Relaxed structures: Rh(111) on CaWO4(001) (scheelite structure)

The metal film is strained to fit the substrate, and the learned potential PET-MAD placed it. DFT then relaxed the substrate's upper half and the film's two nearest planes, with the rest of the film rigid.

The substrate's slab alone (12 Ca, 48 O and 12 W atoms), relaxed in r2SCAN+rVV10:
72
Lattice="5.2165 5.2165 0 -5.2165 10.4331 0 0 0 29.9608" pbc="T T F"
O 1.153 4.341 5.501
O -1.148 6.101 5.5
O 4.069 6.101 5.5
O -4.063 9.557 5.501
O 1.153 9.557 5.501
O -1.148 11.318 5.5
W 0.002 0.004 6.503
Ca 2.61 2.612 6.505
W 0.002 5.221 6.503
Ca -2.606 7.829 6.505
Ca 2.61 7.829 6.505
W 0.002 10.437 6.503
O 0.915 1.295 7.402
O -0.913 3.931 7.402
O 0.915 6.512 7.402
O -0.913 9.147 7.402
O 0.915 11.728 7.402
O -0.913 14.364 7.402
O 1.745 3.975 8.285
O -1.743 6.466 8.287
O 3.473 6.466 8.287
O -3.472 9.191 8.285
O 1.745 9.191 8.285
O -1.743 11.683 8.287
Ca 0.001 2.611 9.237
W -2.607 5.219 9.245
W 2.61 5.219 9.245
Ca 0.001 7.827 9.237
W -2.607 10.436 9.245
Ca 0.001 13.044 9.237
O -1.349 4.403 10.221
O 3.867 4.403 10.221
O 1.349 6.03 10.221
O -1.349 9.62 10.221
O -3.867 11.247 10.221
O 1.349 11.247 10.221
O 1.375 3.428 11.101
O -1.374 7.005 11.102
O 3.843 7.005 11.102
O -3.841 8.645 11.101
O 1.375 8.645 11.101
O -1.374 12.222 11.102
Ca 0.001 0.001 12.074
W 2.609 2.609 12.097
Ca 0.001 5.217 12.074
W -2.607 7.825 12.097
W 2.609 7.825 12.097
Ca 0.001 10.434 12.074
O -1.725 3.858 13.04
O 3.492 3.858 13.04
O 1.727 6.576 13.041
O -1.725 9.075 13.04
O -3.49 11.793 13.041
O 1.727 11.793 13.041
O 0.93 3.892 13.908
O -0.927 6.543 13.908
O 4.29 6.543 13.908
O -4.287 9.108 13.908
O 0.93 9.108 13.908
O -0.927 11.759 13.908
W 0.003 2.608 14.805
Ca -2.606 5.217 14.812
Ca 2.61 5.217 14.812
W 0.003 7.825 14.805
Ca -2.606 10.433 14.812
W 0.003 13.041 14.805
O 1.143 1.72 15.811
O -1.137 3.496 15.812
O 1.143 6.937 15.811
O -1.137 8.713 15.812
O 1.143 12.154 15.811
O -1.137 13.929 15.812

The strained film alone (52 Rh atoms), relaxed in r2SCAN+rVV10:
52
Lattice="5.2165 5.2165 0 -5.2165 10.4331 0 0 0 29.9608" pbc="T T F"
Rh 0.185 3.486 18.073
Rh 2.994 3.887 18.073
Rh -1.42 5.493 18.073
Rh 1.389 5.894 18.073
Rh 4.198 6.295 18.073
Rh -3.025 7.499 18.073
Rh -0.216 7.9 18.073
Rh 2.593 8.301 18.073
Rh -4.63 9.505 18.073
Rh -1.821 9.907 18.073
Rh 0.987 10.308 18.073
Rh -3.426 11.913 18.073
Rh -0.618 12.314 18.073
Rh 0.292 1.937 20.222
Rh -1.313 3.943 20.222
Rh 1.496 4.344 20.222
Rh 4.304 4.746 20.222
Rh -2.918 5.949 20.222
Rh -0.11 6.351 20.222
Rh 2.699 6.752 20.222
Rh -1.715 8.357 20.222
Rh 1.094 8.758 20.222
Rh -3.32 10.363 20.222
Rh -0.511 10.765 20.222
Rh -2.116 12.771 20.222
Rh 0.693 13.172 20.222
Rh -1.199 2.398 22.362
Rh 1.61 2.799 22.362
Rh 0.005 4.805 22.362
Rh 2.814 5.207 22.362
Rh -1.6 6.812 22.362
Rh 1.209 7.213 22.362
Rh -3.205 8.818 22.362
Rh -0.396 9.219 22.362
Rh 2.413 9.621 22.362
Rh -4.81 10.825 22.362
Rh -2.001 11.226 22.362
Rh 0.807 11.627 22.362
Rh -0.798 13.633 22.362
Rh 0.139 3.334 24.549
Rh 2.948 3.735 24.549
Rh -1.466 5.341 24.549
Rh 1.342 5.742 24.549
Rh 4.151 6.143 24.549
Rh -3.072 7.347 24.549
Rh -0.263 7.748 24.549
Rh 2.546 8.149 24.549
Rh -4.677 9.353 24.549
Rh -1.868 9.755 24.549
Rh 0.941 10.156 24.549
Rh -3.473 11.761 24.549
Rh -0.664 12.162 24.549
